Relaxed surfaces of V2Ni4Cu3 (C2/m)

Miller indices refer to the conventional cell with roughly a = 4.3 Å, b = 7.6 Å, c = 12.4 Å, beta = 90.0°. A slab's termination, or an adsorbate's site, needn't be the most stable one. Unless it was free, the lattice is the bulk crystal's, which may come from another functional.

A (001) slab (12 Cu, 16 Ni and 8 V atoms), relaxed in r2SCAN:
36
Lattice="4.3449 0 0 -0.0004 7.5259 0 0 0 24.8579" pbc="T T F"
Cu 1.846 0.692 7.304
Cu 4.016 1.948 7.304
Cu 1.848 3.206 7.308
Cu 4.018 4.455 7.304
Cu 1.844 5.711 7.304
Cu 4.02 6.969 7.308
Ni 3.28 0.69 9.384
V 1.146 1.989 9.383
Ni 3.298 3.187 9.384
Ni 1.107 4.453 9.384
V 3.318 5.752 9.383
Ni 1.126 6.95 9.384
V 0.358 0.622 11.407
Ni 2.54 1.873 11.4
Ni 0.35 3.137 11.4
V 2.531 4.385 11.407
Ni 0.367 5.636 11.4
Ni 2.523 6.9 11.4
Ni 1.822 0.626 13.458
Ni 3.978 1.89 13.458
V 1.814 3.141 13.451
Ni 3.994 4.389 13.458
Ni 1.805 5.653 13.458
V 3.986 6.904 13.451
Ni 3.219 0.576 15.473
V 1.026 1.774 15.475
Ni 3.237 3.073 15.474
Ni 1.046 4.338 15.473
V 3.199 5.537 15.475
Ni 1.064 6.836 15.474
Cu 0.325 0.557 17.55
Cu 2.497 4.32 17.55
Cu 2.501 1.815 17.554
Cu 0.326 3.071 17.554
Cu 0.328 5.578 17.554
Cu 2.499 6.834 17.554
